Relaxed point defects in Sc2Si2O7 (Fd-3m)

Each is one defect in a periodic cell, named by the atoms that it adds and removes. Nearby atoms may have rearranged, and its site needn't be the most stable one. Unless it was free, the lattice is the bulk crystal's, which may come from another functional.

One interstitial H atom (HO28Sc8Si8, net moment 1 μB), relaxed in r2SCAN with the lattice free:
45
Lattice="-4.6645 0.0019 4.6664 4.6604 -0.0064 4.6625 -0.0083 9.328 -0.0044" pbc="T T T"
O -0.693 1.228 1.146
O 1.179 3.02 1.183
O 1.166 5.825 1.181
O 1.152 8.638 1.155
O -1.153 3.57 1.658
Si -0.044 2.433 2.326
Si -2.332 4.707 2.354
Sc -0.042 6.935 2.37
H 0.343 0.402 2.634
O 1.026 1.04 2.906
O 3.442 0.686 3.491
O -1.199 1.702 3.469
O -3.015 3.538 3.522
O 0.705 3.468 3.515
O -1.155 5.354 3.514
O 3.506 6.288 3.522
O 1.648 8.138 3.491
O -1.149 8.201 3.481
O -3.526 1.178 3.969
O 1.164 5.822 3.991
Sc -4.589 4.692 4.59
Si 4.619 0.006 4.661
Si -2.331 2.34 4.652
Si 0.011 4.657 4.683
Si 2.327 6.997 4.672
Sc -2.386 7.055 4.654
Sc 2.402 2.47 4.848
Sc -0.067 9.213 4.882
O 3.466 8.185 5.347
O -1.157 3.482 5.363
O 1.183 1.211 5.723
O -1.661 1.13 5.83
O 1.191 4.003 5.841
O 1.134 7.666 5.845
O -0.677 5.797 5.864
O 3.001 5.872 5.868
O -1.195 8.103 6.336
Sc 2.243 0.001 7.021
Sc -0.045 2.256 6.998
Sc -2.295 4.658 6.974
Si -0.013 6.96 7.019
Si -2.3 9.258 6.992
O 1.168 5.842 7.706
O -1.156 3.502 8.169
O 0.644 8.16 8.168
